Relaxed structures from a DFT study of an O vacancy near the interface of amorphous SiO2 on amorphous InGaZnO4 (model 2)

They can include metastable forms and reference structures, such as a clean host or a free molecule. Learned potentials proposed many of the starting structures, and made any amorphous part.

A reaction's end (Ga20H2In20O149Si35Zn20, charge +2), relaxed in r2SCAN:
246
Lattice="11 0 0 0 11 0 0 0 26.7144" pbc="T T T"
In 0.018 9.044 0.033
O 7.269 1.955 0.086
O 3.423 9.069 0.144
Zn 9.213 1.349 0.267
In 8.604 6.161 0.435
Zn 10.85 3.726 0.707
O 6.828 7.316 0.787
H 7.361 4.557 1.005
O 9.806 10.638 0.952
O 6.648 9.882 1.104
Ga 2.591 10.552 1.109
Zn 2.669 7.539 1.239
Zn 6.125 0.798 1.311
O 9.692 7.887 1.289
O 4.298 0.219 1.716
Zn 2.411 2.547 1.665
O 4.028 6.237 1.705
H 4.524 3.804 1.761
O 1.407 9.233 1.799
O 9.637 2.603 1.873
O 1.235 4.085 2.106
O 1.702 0.889 2.184
O 9.331 5.46 2.295
In 8.442 9.389 2.264
Zn 10.646 0.774 2.461
O 3.96 3.453 2.47
In 7.914 3.606 2.563
In 5.761 6.824 2.614
Zn 10.74 6.825 2.587
O 1.575 6.939 2.954
O 6.625 1.965 3.099
In 2.891 5.31 3.273
Ga 4.609 10.401 3.375
O 7.528 7.756 3.475
O 8.969 10.943 3.516
Ga 1.7 8.707 3.646
O 6.774 5.191 3.663
O 3.586 8.904 3.67
In 10.996 3.676 3.756
O 6.383 10.294 3.832
Zn 4.905 2.422 4.015
Ga 8.51 6.084 3.994
O 0.184 1.712 4.231
Zn 1.931 0.893 4.336
O 3.9 0.756 4.441
Ga 7.387 0.766 4.441
O 4.471 6.44 4.389
O 9.109 4.157 4.465
O 10.073 6.909 4.546
O 0.943 10.101 4.623
O 1.566 4.678 4.981
Zn 10.095 0.189 5.16
O 4.376 3.849 5.211
Zn 6.912 8.782 5.156
Ga 5.687 5.268 5.34
Ga 3.743 7.841 5.49
O 1.831 7.865 5.547
O 8.643 1.47 5.631
O 5.059 9.108 6.006
Ga 2.726 3.675 6.113
O 6.7 6.83 6.085
O 8.344 9.69 6.12
O 6.167 1.139 6.154
In 0.234 6.435 6.219
O 2.369 1.852 6.255
O 6.907 4.293 6.433
In 4.335 0.157 6.5
In 9.062 3.351 6.477
Ga 1.098 9.556 6.477
O 10.989 0.051 6.923
O 4.053 6.7 6.994
O 9.497 5.385 7.105
O 2.712 9.966 7.24
Zn 7.927 0.46 7.292
Ga 7.697 5.861 7.341
Ga 0.899 1.555 7.425
Zn 6.236 2.716 7.386
O 10.96 3.136 7.412
O 10.88 8.379 7.447
Zn 5.611 7.819 7.514
Ga 9.047 8.903 7.61
O 2.925 4.174 7.844
O 8.095 2.331 8.145
O 1.094 6.104 8.174
Ga 3.015 6.031 8.346
O 8.173 7.472 8.366
O 4.472 0.663 8.572
Zn 0.124 4.495 8.833
O 8.376 10.194 8.8
Zn 3.384 2.558 8.859
O 1.709 1.488 9.068
O 5.432 3.087 9.067
O 7.192 5.29 9.074
O 5.414 8.773 9.089
Ga 0.677 7.875 9.246
In 3.544 9.773 9.17
O 2.587 7.786 9.489
O 4.191 5.808 9.797
Ga 8.72 6.209 9.825
Ga 8.615 2.717 9.867
Ga 5.666 4.69 9.947
O 0.52 9.632 10.025
O 10.001 1.537 10.132
Zn 9.824 10.6 10.07
O 9.484 4.411 10.172
O 10.329 7.112 10.208
In 7.023 8.964 10.351
In 5.244 1.346 10.488
Ga 0.732 1.997 10.52
O 3.655 2.661 10.841
O 1.031 3.852 10.768
O 7.363 2.15 11.128
Ga 3.733 7.106 11.136
O 3.5 10.64 11.063
O 7.886 7.132 11.204
O 6.086 10.639 11.362
O 8.723 9.758 11.546
Ga 2.721 3.949 11.651
O 5.894 4.762 11.771
In 1.573 10.134 11.757
Zn 10.538 4.657 11.946
O 5.321 7.888 11.898
O 0.919 1.125 12.105
O 3.007 5.701 12.227
O 2.71 8.288 12.233
In 9.651 7.962 12.283
In 7.617 0.403 12.509
Zn 6.896 3.392 12.685
O 10.781 6.309 12.815
In 6.694 6.422 12.814
In 4.397 9.669 12.784
Zn 1.485 7.022 13.113
O 0.295 9.078 13.288
O 2.551 3.428 13.41
O 6.166 1.847 13.521
O 8.068 4.733 13.516
O 10.316 3.453 13.605
O 2.431 10.48 13.814
O 9.006 0.757 13.882
In 0.934 2.099 13.916
O 8.164 7.594 13.867
O 5.609 10.488 14.232
In 3.482 5.036 14.275
O 5.281 6.183 14.454
Si 1.121 9.841 14.498
Si 9.145 4.09 14.572
Si 5.606 1.006 14.808
O 0.161 0.053 15.041
O 2.15 6.471 14.982
Si 9.514 0.012 15.194
O 4.142 1.541 15.268
Si 8.155 8.125 15.399
O 8.904 9.542 15.371
O 8.269 3.048 15.456
O 9.817 5.034 15.717
O 3.998 8.181 15.662
O 1.415 8.869 15.747
O 1.625 2.474 15.753
Si 5.285 7.197 15.76
O 6.59 8.107 15.847
Si 2.476 7.689 16.012
O 6.588 1.183 16.104
Si 3.14 2.393 16.191
O 3.845 3.969 16.222
O 9.185 0.834 16.54
O 8.911 7.276 16.532
Si 7.974 1.9 16.553
O 5.074 6.191 17.014
Si 9.369 5.828 17.055
Si 4.616 4.723 17.496
O 2.421 7.273 17.558
O 3.131 1.894 17.715
O 8.162 5.123 17.878
O 5.879 3.87 17.954
O 7.979 2.489 18.068
O 10.564 6.017 18.122
O 0.67 0.796 18.465
Si 7.376 3.899 18.569
O 3.623 4.787 18.745
Si 2.006 1.696 18.851
Si 2.451 7.798 19.085
O 2.756 9.378 19.15
O 9.869 9.682 19.139
O 1.44 3.118 19.36
Si 10.778 10.987 19.561
Si 10.788 6.416 19.675
O 1.046 7.414 19.766
O 2.871 0.913 19.992
O 3.57 7.053 19.975
O 7.349 4.057 20.196
Si 3.729 5.472 20.214
O 9.562 7.28 20.311
O 9.757 0.933 20.436
Si 9.234 8.859 20.42
Si 2.474 10.396 20.386
O 0.037 5.049 20.526
O 0.889 10.443 20.626
Si 1.221 3.956 20.717
O 7.62 9.007 20.678
O 5.167 5.316 20.894
O 2.579 4.766 21.104
Si 6.355 4.397 21.435
O 9.81 9.683 21.743
O 3.193 9.864 21.709
Si 9.39 0.278 21.887
O 0.908 2.856 21.863
O 5.736 3.031 22.034
Si 7.237 9.583 22.163
O 7.814 0.122 22.288
O 5.666 9.596 22.458
O 7.019 5.22 22.687
O 4.397 0.908 22.757
Si 4.264 10.306 22.81
O 10.111 1.198 23.004
Si 0.359 2.215 23.22
Si 5.035 2.271 23.258
O 7.933 8.588 23.255
O 9.431 5.249 23.56
O 3.89 3.205 23.99
Si 7.892 5.29 24.026
O 1.437 1.372 24.105
O 10.998 3.419 24.218
O 0.963 5.862 24.289
O 3.735 9.879 24.276
O 6.139 1.964 24.42
Si 10.664 4.942 24.559
Si 8.628 8.224 24.644
O 3.225 7.337 24.812
O 10.191 8.31 24.938
O 7.956 6.67 24.97
O 7.422 4.148 25.115
Si 2.08 6.328 25.374
Si 3.92 8.707 25.366
Si 3.611 3.526 25.548
O 5.515 8.513 25.55
Si 1.352 1.354 25.722
Si 6.521 2.896 25.682
O 2.853 4.918 25.808
O 7.974 9.093 25.845
O 10.153 5.016 26.131
O 2.649 2.342 26.264
O 5.077 3.436 26.313
O 1.546 10.844 26.258
O 0.034 2.009 26.395
O 1.334 7.069 26.604
Si 6.637 8.726 26.668

A reaction's end (Ga20H2In20O149Si35Zn20, charge +2), relaxed in r2SCAN:
246
Lattice="11 0 0 0 11 0 0 0 26.7144" pbc="T T T"
O 7.125 1.942 0.054
O 3.25 9.174 0.085
Zn 9.049 1.301 0.221
In 0.037 9.115 0.168
In 8.94 6.527 0.265
Zn 10.654 3.687 0.763
O 7.07 7.429 0.813
O 9.695 10.624 0.944
H 5.986 4.532 1.097
H 6.699 4.764 1.054
O 6.62 9.929 1.125
Ga 2.53 10.648 1.135
Zn 2.684 7.626 1.242
Zn 6.044 0.849 1.349
O 9.852 7.963 1.529
O 4.117 6.401 1.65
Zn 2.342 2.681 1.731
O 4.248 0.204 1.763
O 9.443 2.505 1.812
O 1.43 9.292 1.875
O 1.604 0.981 2.149
O 1.003 4.192 2.102
O 9.062 5.429 2.11
In 8.397 9.405 2.336
Zn 10.553 0.841 2.466
Zn 10.832 6.601 2.569
In 5.846 6.826 2.598
O 3.715 3.488 2.723
In 7.986 3.492 2.869
O 1.649 6.933 2.939
O 6.556 1.955 3.164
In 3.003 5.355 3.203
Ga 4.593 10.376 3.411
O 7.537 7.758 3.537
O 8.944 10.974 3.548
O 6.824 5.163 3.689
Ga 1.688 8.696 3.687
O 3.582 8.877 3.718
Ga 8.541 6.107 3.909
O 6.374 10.258 3.852
Zn 4.755 2.479 3.982
In 0.187 3.716 3.961
Zn 1.922 0.894 4.318
O 0.171 1.723 4.252
O 4.532 6.405 4.391
O 3.882 0.725 4.477
Ga 7.323 0.75 4.512
O 9.228 4.186 4.47
O 10.16 6.795 4.46
O 0.935 10.11 4.647
O 1.659 4.76 5.094
Zn 10.071 0.204 5.188
Zn 6.894 8.778 5.227
Ga 5.742 5.258 5.378
O 4.549 3.768 5.477
Ga 3.755 7.815 5.479
O 8.63 1.521 5.623
O 1.832 7.869 5.555
O 5.047 9.093 6.04
O 6.686 6.832 6.144
O 8.366 9.694 6.125
O 6.199 1.07 6.207
Ga 2.814 3.709 6.187
In 0.278 6.437 6.23
O 2.374 1.893 6.262
O 7.032 4.303 6.431
In 4.327 0.151 6.52
In 9.082 3.371 6.519
Ga 1.095 9.582 6.496
O 10.985 0.079 6.94
O 4.027 6.679 6.991
O 9.546 5.424 7.098
Zn 7.929 0.481 7.327
Zn 6.226 2.748 7.331
O 2.701 9.984 7.272
Ga 0.92 1.573 7.434
O 10.972 3.15 7.436
Ga 7.75 5.891 7.358
O 10.891 8.391 7.449
Zn 5.57 7.792 7.553
Ga 9.064 8.921 7.628
O 2.872 4.182 7.94
O 8.096 2.335 8.162
O 1.103 6.135 8.213
Ga 3.021 6.046 8.383
O 8.207 7.487 8.396
O 4.476 0.672 8.588
O 8.387 10.207 8.814
Zn 3.399 2.55 8.89
Zn 0.2 4.491 8.864
O 5.446 3.107 9.035
O 1.719 1.486 9.085
O 7.238 5.288 9.08
O 5.421 8.781 9.105
In 3.552 9.784 9.191
Ga 0.693 7.88 9.258
O 2.608 7.792 9.512
O 4.252 5.846 9.792
Ga 8.757 6.206 9.846
Ga 8.635 2.726 9.873
Ga 5.699 4.694 9.941
O 0.539 9.639 10.027
Zn 9.838 10.599 10.085
O 10.009 1.536 10.153
O 9.518 4.41 10.189
O 10.353 7.124 10.239
In 7.04 8.954 10.359
In 5.304 1.363 10.469
Ga 0.74 1.987 10.536
O 1.057 3.841 10.783
O 3.712 2.663 10.86
O 7.378 2.152 11.13
Ga 3.767 7.111 11.145
O 3.509 10.64 11.081
O 7.909 7.125 11.218
O 6.105 10.642 11.353
O 8.739 9.75 11.555
Ga 2.748 3.932 11.66
O 5.923 4.761 11.768
In 1.587 10.128 11.766
O 5.351 7.894 11.909
Zn 10.559 4.645 11.966
O 0.936 1.119 12.12
O 3.038 5.691 12.218
O 2.733 8.28 12.248
In 9.672 7.956 12.298
In 7.632 0.391 12.515
Zn 6.911 3.389 12.689
O 10.8 6.297 12.834
In 6.719 6.417 12.821
In 4.415 9.672 12.785
Zn 1.508 7.008 13.104
O 0.311 9.08 13.289
O 2.565 3.426 13.419
O 6.2 1.841 13.528
O 8.083 4.718 13.533
O 10.331 3.433 13.619
O 2.451 10.475 13.825
O 9.012 0.722 13.901
In 0.957 2.088 13.933
O 8.191 7.579 13.882
O 5.64 10.479 14.223
In 3.51 5.035 14.267
O 5.302 6.189 14.451
Si 1.14 9.835 14.503
Si 9.159 4.068 14.586
Si 5.632 0.993 14.805
O 0.183 0.049 15.049
O 2.172 6.461 14.974
Si 9.537 10.986 15.209
O 4.167 1.531 15.254
Si 8.174 8.106 15.414
O 8.96 9.503 15.401
O 8.289 3.023 15.472
O 9.829 5.012 15.732
O 4.011 8.179 15.662
O 1.425 8.855 15.746
O 1.658 2.463 15.768
Si 5.304 7.204 15.756
O 6.602 8.125 15.841
Si 2.49 7.679 16.002
O 6.604 1.155 16.108
Si 3.179 2.39 16.184
O 3.885 3.965 16.201
O 9.203 0.805 16.555
Si 7.989 1.869 16.56
O 8.883 7.234 16.561
O 5.109 6.192 17.008
Si 9.383 5.797 17.073
Si 4.645 4.723 17.48
O 2.43 7.257 17.546
O 3.199 1.9 17.712
O 8.211 5.073 17.931
O 5.899 3.865 17.95
O 7.979 2.443 18.077
O 10.599 6.009 18.114
O 0.741 0.785 18.426
Si 7.388 3.853 18.585
O 3.629 4.795 18.711
Si 2.067 1.688 18.837
Si 2.465 7.799 19.064
O 2.761 9.38 19.116
O 9.939 9.666 19.083
O 1.487 3.104 19.348
Si 10.827 10.985 19.509
Si 10.819 6.404 19.666
O 1.071 7.408 19.764
O 2.925 0.897 19.982
O 3.592 7.066 19.951
O 7.337 3.966 20.215
Si 3.75 5.485 20.176
O 9.78 0.939 20.343
O 9.594 7.277 20.293
Si 9.277 8.86 20.36
Si 2.502 10.385 20.368
O 0.071 5.037 20.517
O 7.656 9.013 20.585
O 0.919 10.465 20.609
Si 1.264 3.947 20.7
O 5.208 5.346 20.815
O 2.616 4.772 21.081
Si 6.292 4.333 21.402
O 9.828 9.712 21.678
O 3.211 9.801 21.68
Si 9.389 0.304 21.796
O 0.96 2.841 21.844
O 5.53 3.013 21.93
Si 7.269 9.583 22.068
O 7.813 0.132 22.185
O 5.705 9.572 22.399
O 4.347 0.859 22.727
O 6.923 5.077 22.707
Si 4.292 10.256 22.769
O 10.071 1.243 22.917
O 8.022 8.583 23.133
Si 0.33 2.232 23.18
Si 4.911 2.261 23.202
O 9.303 5.302 23.621
O 3.741 3.144 23.958
O 1.334 1.363 24.12
O 10.953 3.468 24.13
Si 7.751 5.264 24.057
O 6.08 2.012 24.314
O 0.852 5.932 24.299
O 3.831 9.83 24.254
Si 10.583 4.961 24.537
Si 8.383 8.186 24.626
O 3.099 7.365 24.807
O 7.641 6.691 24.886
O 7.335 4.15 25.193
O 9.83 7.977 25.348
Si 1.984 6.341 25.392
Si 3.842 8.692 25.387
Si 3.475 3.501 25.518
Si 6.4 2.875 25.636
O 7.691 9.264 25.619
Si 1.195 1.383 25.736
O 2.758 4.923 25.769
O 5.359 8.323 25.782
O 10.103 4.991 26.116
O 4.946 3.379 26.238
O 10.842 2.027 26.334
O 2.486 2.369 26.271
O 1.388 10.875 26.295
O 1.274 7.082 26.655
Si 6.588 8.774 26.695

A reaction's end (Ga20H2In20O149Si35Zn20, charge +2), relaxed in r2SCAN:
246
Lattice="11 0 0 0 11 0 0 0 26.7144" pbc="T T T"
In 8.466 6.098 0.053
O 3.517 9.12 0.137
In 0.065 8.771 0.271
Zn 10.498 3.49 0.513
O 6.795 2.056 0.755
O 6.701 7.143 0.782
O 6.867 9.745 0.937
H 8.809 1.713 0.987
O 9.896 10.39 0.974
Ga 2.597 10.609 1.123
Zn 2.826 7.593 1.24
O 9.722 7.502 1.31
Zn 6.053 0.47 1.523
O 9.364 2.222 1.598
Zn 2.137 2.703 1.713
O 4.024 6.191 1.696
O 1.497 9.225 1.817
O 4.251 0.012 1.908
O 8.599 4.999 1.853
O 0.655 4.175 1.986
O 1.6 0.924 2.117
Zn 10.911 6.186 2.201
In 8.455 9.142 2.316
Zn 10.567 0.682 2.398
In 7.672 3.192 2.623
In 5.767 6.621 2.615
O 1.593 6.858 2.835
O 3.379 3.338 2.964
In 2.92 5.304 3.3
O 6.424 1.719 3.397
O 7.59 7.475 3.485
O 8.907 10.789 3.481
O 6.621 4.933 3.64
Ga 1.618 8.578 3.636
Ga 4.532 10.187 3.552
Ga 8.475 5.716 3.682
O 3.503 8.694 3.744
O 6.35 10.014 3.809
Zn 4.635 2.326 4.04
In 0.005 3.735 3.965
O 0.089 1.692 4.138
O 10.247 6.101 4.136
Zn 1.859 0.873 4.297
O 8.941 3.804 4.271
O 4.451 6.278 4.448
Ga 7.28 0.498 4.59
O 3.805 0.553 4.57
O 0.878 10.011 4.595
Zn 10.081 0.106 5.097
O 1.563 4.67 5.119
Zn 6.86 8.514 5.188
Ga 5.678 5.08 5.359
O 1.706 7.741 5.5
Ga 3.657 7.699 5.502
O 4.474 3.615 5.562
O 8.605 1.264 5.68
O 4.994 8.958 6.003
O 8.312 9.469 6.042
O 2.229 1.81 6.229
Ga 2.715 3.6 6.198
In 0.224 6.282 6.15
O 6.555 6.674 6.156
O 6.173 0.864 6.283
In 8.963 3.207 6.42
O 6.963 4.15 6.425
Ga 1.032 9.47 6.463
In 4.295 10.977 6.575
O 9.451 5.307 6.834
O 10.935 10.963 6.899
O 3.884 6.619 7.033
Zn 6.139 2.608 7.333
Ga 7.696 5.751 7.309
O 2.646 9.804 7.266
Zn 7.893 0.359 7.375
Ga 0.809 1.48 7.424
O 10.835 3.046 7.419
O 10.835 8.276 7.412
Zn 5.482 7.667 7.551
Ga 9.006 8.78 7.573
O 2.73 4.08 7.961
O 8.021 2.239 8.151
O 0.997 6.043 8.206
O 8.197 7.318 8.329
Ga 2.914 5.943 8.416
O 4.36 0.586 8.606
Zn 0.184 4.359 8.845
O 8.347 10.059 8.78
Zn 3.306 2.451 8.893
O 5.354 3.023 9.028
O 1.614 1.41 9.074
O 7.19 5.167 9.055
O 5.364 8.72 9.067
Ga 0.614 7.79 9.236
In 3.466 9.677 9.211
O 2.524 7.686 9.547
Ga 8.58 2.669 9.842
O 4.18 5.753 9.804
Ga 8.689 6.129 9.825
Ga 5.644 4.614 9.928
O 0.487 9.56 10.013
O 9.937 1.457 10.15
Zn 9.781 10.516 10.053
O 9.482 4.348 10.157
O 10.275 7.069 10.241
In 6.946 8.896 10.373
In 5.235 1.309 10.471
Ga 0.666 1.916 10.547
O 1.006 3.771 10.786
O 3.624 2.576 10.863
O 7.328 2.117 11.113
O 3.448 10.555 11.088
Ga 3.691 7.044 11.157
O 7.835 7.07 11.177
O 6.05 10.601 11.34
O 8.674 9.701 11.536
Ga 2.701 3.873 11.668
O 5.894 4.702 11.753
In 1.523 10.067 11.762
Zn 10.526 4.613 11.949
O 5.287 7.854 11.885
O 0.881 1.063 12.133
O 2.971 5.635 12.231
In 9.62 7.91 12.26
O 2.678 8.22 12.28
In 7.584 0.359 12.49
Zn 6.929 3.364 12.685
O 10.751 6.261 12.833
In 6.667 6.37 12.795
In 4.346 9.618 12.817
Zn 1.441 6.984 13.162
O 0.26 9.039 13.294
O 2.539 3.38 13.431
O 6.169 1.832 13.507
O 8.079 4.713 13.539
O 10.331 3.438 13.639
O 8.132 7.566 13.828
O 2.41 10.435 13.823
O 8.972 0.732 13.864
In 0.925 2.057 13.943
O 5.614 10.473 14.197
In 3.443 5.017 14.279
O 5.248 6.175 14.411
Si 1.092 9.81 14.498
Si 9.17 4.096 14.606
Si 5.612 0.986 14.786
O 0.142 0.04 15.017
O 2.127 6.442 15.053
O 4.146 1.512 15.249
Si 9.493 10.982 15.165
O 8.915 9.498 15.334
Si 8.112 8.111 15.353
O 8.304 3.047 15.492
O 3.968 8.199 15.566
O 9.856 5.051 15.747
Si 5.256 7.217 15.692
O 1.647 2.453 15.774
O 6.538 8.156 15.762
O 1.37 8.846 15.755
Si 2.473 7.706 16.026
O 6.593 1.165 16.08
Si 3.173 2.387 16.176
O 3.887 3.961 16.189
O 9.177 0.787 16.522
Si 7.979 1.869 16.546
O 8.78 7.232 16.51
O 5.066 6.225 16.959
Si 9.399 5.867 17.077
Si 4.674 4.738 17.445
O 2.53 7.422 17.599
O 3.199 1.922 17.712
O 5.973 3.923 17.857
O 8.311 5.06 17.958
O 7.979 2.421 18.07
O 10.565 6.285 18.122
O 0.734 0.825 18.404
Si 7.432 3.856 18.56
O 3.702 4.792 18.709
Si 2.026 1.778 18.806
Si 2.603 7.889 19.145
O 1.429 3.216 19.243
O 2.996 9.446 19.327
O 9.773 9.875 19.278
Si 10.847 0.086 19.55
Si 10.854 6.608 19.688
O 1.175 7.523 19.79
O 2.841 1.05 20.015
O 3.712 7.058 19.965
O 7.365 3.962 20.174
Si 3.808 5.469 20.182
O 10.027 1.199 20.429
O 0.063 5.177 20.444
O 9.713 7.502 20.447
O 0.939 10.404 20.545
Si 2.534 10.524 20.452
Si 1.23 4.061 20.605
Si 9.294 9.054 20.633
O 5.195 5.203 20.907
O 2.59 4.838 21.026
O 7.711 9.118 21.04
Si 6.552 4.553 21.448
O 0.943 2.953 21.748
Si 9.483 0.639 21.849
O 7.856 0.643 21.94
O 9.852 10.016 21.892
O 3.152 10.25 21.901
O 7.376 5.701 22.233
Si 7.257 10.141 22.237
O 5.674 10.026 22.333
O 6.155 3.366 22.479
O 4.563 1.284 22.914
Si 4.323 10.691 22.895
O 10.173 1.49 23.056
Si 0.546 2.378 23.174
O 9.6 5.08 23.399
Si 5.24 2.589 23.533
Si 8.293 6.043 23.514
O 8.973 7.548 23.482
O 7.826 9.866 23.758
O 1.619 1.435 23.973
O 4.014 3.509 24.12
O 0.513 3.619 24.208
O 0.876 6.204 24.244
Si 8.846 8.834 24.437
O 3.94 10.172 24.377
Si 10.782 5.016 24.472
O 3.172 7.63 24.682
O 6.16 2.197 24.84
O 7.566 5.845 24.924
O 10.238 9.499 25.006
Si 2.076 6.585 25.257
Si 4.007 8.879 25.336
O 5.593 8.531 25.46
Si 1.529 1.485 25.596
Si 3.573 3.822 25.637
O 2.816 5.219 25.746
Zn 10.138 0.198 25.931
O 8.165 8.358 25.861
O 10.229 5.009 26.026
O 0.001 1.875 26.094
O 1.798 0.03 26.2
Si 6.321 2.996 26.243
H 7.399 3.985 26.168
O 2.539 2.647 26.257
O 4.894 3.723 26.579
O 1.379 7.211 26.584
Si 6.705 8.504 26.6

A reaction's end (Ga20H2In20O149Si35Zn20, charge +2), relaxed in r2SCAN:
246
Lattice="11 0 0 0 11 0 0 0 26.7144" pbc="T T T"
O 7.128 1.933 0.048
O 3.251 9.163 0.078
Zn 9.051 1.288 0.214
In 0.04 9.102 0.162
In 8.941 6.517 0.257
Zn 10.653 3.675 0.756
O 7.075 7.424 0.808
O 9.698 10.611 0.937
H 6.69 4.761 1.042
H 5.977 4.533 1.089
O 6.624 9.923 1.118
Ga 2.531 10.637 1.129
Zn 2.688 7.614 1.235
Zn 6.045 0.84 1.343
O 9.856 7.95 1.522
O 4.121 6.389 1.643
Zn 2.34 2.673 1.722
O 4.249 0.192 1.756
O 9.444 2.492 1.807
O 1.432 9.281 1.868
O 1.605 0.971 2.142
O 1.002 4.184 2.095
O 9.062 5.415 2.101
In 8.401 9.392 2.328
Zn 10.555 0.829 2.46
Zn 10.837 6.584 2.558
In 5.849 6.816 2.591
O 3.712 3.476 2.719
In 7.986 3.48 2.861
O 1.652 6.922 2.932
O 6.556 1.943 3.158
In 3.007 5.345 3.197
Ga 4.594 10.364 3.404
O 7.541 7.746 3.531
O 8.946 10.962 3.542
O 6.825 5.152 3.682
Ga 1.69 8.684 3.679
O 3.583 8.865 3.712
O 6.375 10.245 3.846
Ga 8.544 6.095 3.9
Zn 4.756 2.468 3.975
In 0.188 3.705 3.955
O 0.172 1.711 4.247
Zn 1.923 0.883 4.31
O 4.535 6.394 4.385
O 3.883 0.713 4.47
Ga 7.324 0.738 4.505
O 9.228 4.173 4.463
O 10.165 6.778 4.45
O 0.936 10.098 4.64
O 1.66 4.748 5.088
Zn 10.072 0.191 5.181
Zn 6.895 8.766 5.221
Ga 5.744 5.246 5.37
O 4.551 3.756 5.47
Ga 3.757 7.803 5.472
O 1.833 7.857 5.548
O 8.631 1.507 5.616
O 5.048 9.081 6.034
O 6.687 6.821 6.137
O 8.368 9.681 6.118
O 6.2 1.058 6.201
Ga 2.816 3.697 6.18
In 0.28 6.424 6.222
O 2.377 1.882 6.256
O 7.034 4.291 6.424
In 4.328 0.139 6.513
In 9.084 3.358 6.511
Ga 1.096 9.569 6.489
O 10.987 0.067 6.934
O 4.028 6.668 6.985
O 9.548 5.411 7.09
Zn 7.93 0.469 7.32
Zn 6.227 2.737 7.323
O 2.703 9.972 7.266
Ga 0.922 1.56 7.427
O 10.973 3.138 7.429
Ga 7.752 5.879 7.351
O 10.892 8.379 7.443
Zn 5.571 7.78 7.546
Ga 9.066 8.909 7.621
O 2.874 4.171 7.933
O 8.098 2.324 8.155
O 1.104 6.123 8.206
Ga 3.022 6.035 8.377
O 8.209 7.474 8.389
O 4.478 0.66 8.581
O 8.389 10.194 8.807
Zn 3.4 2.538 8.883
Zn 0.2 4.479 8.857
O 5.447 3.095 9.028
O 1.72 1.474 9.078
O 7.239 5.276 9.073
O 5.422 8.768 9.099
In 3.553 9.772 9.184
Ga 0.694 7.868 9.251
O 2.609 7.78 9.505
O 4.253 5.834 9.785
Ga 8.758 6.194 9.84
Ga 8.636 2.714 9.866
Ga 5.7 4.683 9.934
O 0.539 9.627 10.02
O 10.009 1.524 10.146
Zn 9.838 10.588 10.079
O 9.519 4.399 10.182
O 10.354 7.112 10.232
In 7.04 8.942 10.354
In 5.305 1.351 10.462
Ga 0.741 1.976 10.529
O 1.058 3.829 10.775
O 3.713 2.651 10.853
O 7.379 2.14 11.123
Ga 3.768 7.099 11.139
O 3.509 10.628 11.074
O 7.91 7.113 11.211
O 6.105 10.63 11.346
O 8.739 9.738 11.549
Ga 2.749 3.921 11.653
O 5.924 4.75 11.761
In 1.588 10.116 11.759
O 5.352 7.882 11.903
Zn 10.56 4.633 11.959
O 0.937 1.108 12.113
O 3.039 5.679 12.211
O 2.734 8.268 12.241
In 9.673 7.944 12.292
In 7.631 0.379 12.509
Zn 6.912 3.377 12.681
O 10.801 6.285 12.827
In 6.72 6.405 12.814
In 4.415 9.66 12.778
Zn 1.509 6.996 13.097
O 0.312 9.068 13.282
O 2.566 3.414 13.412
O 6.198 1.831 13.521
O 8.085 4.707 13.525
O 10.332 3.423 13.611
O 2.452 10.463 13.817
O 9.014 0.713 13.893
In 0.957 2.077 13.926
O 8.192 7.567 13.876
O 5.642 10.468 14.215
In 3.511 5.023 14.26
O 5.303 6.177 14.444
Si 1.141 9.824 14.496
Si 9.16 4.058 14.578
Si 5.633 0.982 14.798
O 0.184 0.037 15.042
O 2.173 6.449 14.967
O 4.167 1.517 15.248
Si 9.538 10.976 15.2
Si 8.175 8.095 15.408
O 8.958 9.495 15.392
O 8.289 3.013 15.463
O 9.829 5.002 15.724
Si 5.305 7.192 15.749
O 4.012 8.168 15.655
O 1.426 8.844 15.739
O 1.658 2.451 15.761
O 6.604 8.111 15.835
Si 2.491 7.668 15.995
O 6.606 1.145 16.1
Si 3.179 2.377 16.177
O 3.886 3.953 16.194
O 9.205 0.796 16.547
Si 7.99 1.859 16.552
O 8.889 7.226 16.553
O 5.108 6.179 17.001
Si 9.384 5.787 17.065
Si 4.644 4.711 17.474
O 2.432 7.246 17.539
O 3.199 1.889 17.706
O 5.899 3.853 17.944
O 8.207 5.065 17.92
O 7.981 2.434 18.069
O 10.598 5.994 18.108
O 0.74 0.774 18.419
Si 7.388 3.844 18.576
O 3.628 4.783 18.704
Si 2.067 1.677 18.831
Si 2.465 7.787 19.057
O 2.762 9.368 19.111
O 9.939 9.654 19.075
O 1.486 3.092 19.341
Si 10.827 10.973 19.502
Si 10.819 6.391 19.66
O 1.071 7.396 19.757
O 3.591 7.054 19.945
O 2.925 0.885 19.975
O 7.339 3.957 20.206
Si 3.75 5.473 20.169
O 9.779 0.927 20.336
O 9.594 7.265 20.285
Si 9.277 8.848 20.352
Si 2.502 10.373 20.362
O 0.071 5.025 20.512
O 7.656 9 20.576
O 0.918 10.453 20.602
Si 1.264 3.935 20.694
O 5.208 5.334 20.807
O 2.616 4.76 21.075
Si 6.295 4.322 21.394
O 9.828 9.7 21.67
O 3.209 9.791 21.676
Si 9.389 0.292 21.788
O 0.96 2.83 21.838
O 5.535 3.001 21.924
Si 7.269 9.571 22.06
O 7.812 0.119 22.178
O 5.704 9.558 22.388
O 4.351 0.847 22.718
O 6.926 5.069 22.698
Si 4.293 10.244 22.762
O 10.071 1.23 22.91
O 8.022 8.571 23.125
Si 0.329 2.22 23.174
Si 4.915 2.249 23.195
O 9.304 5.294 23.615
O 3.744 3.131 23.951
Si 7.752 5.255 24.049
O 1.333 1.352 24.114
O 10.95 3.456 24.123
O 3.836 9.819 24.248
O 6.083 2 24.308
O 0.854 5.919 24.293
Si 10.584 4.95 24.53
Si 8.383 8.175 24.619
O 3.101 7.354 24.8
O 7.641 6.681 24.88
O 7.336 4.139 25.184
O 9.831 7.966 25.342
Si 1.987 6.329 25.385
Si 3.845 8.681 25.38
Si 3.477 3.489 25.51
Si 6.402 2.864 25.628
O 7.692 9.256 25.609
Si 1.196 1.372 25.73
O 2.762 4.911 25.762
O 5.361 8.313 25.779
O 10.104 4.98 26.109
O 4.947 3.366 26.23
O 10.843 2.015 26.328
O 2.486 2.358 26.264
O 1.39 10.863 26.289
O 1.277 7.069 26.649
Si 6.591 8.768 26.688
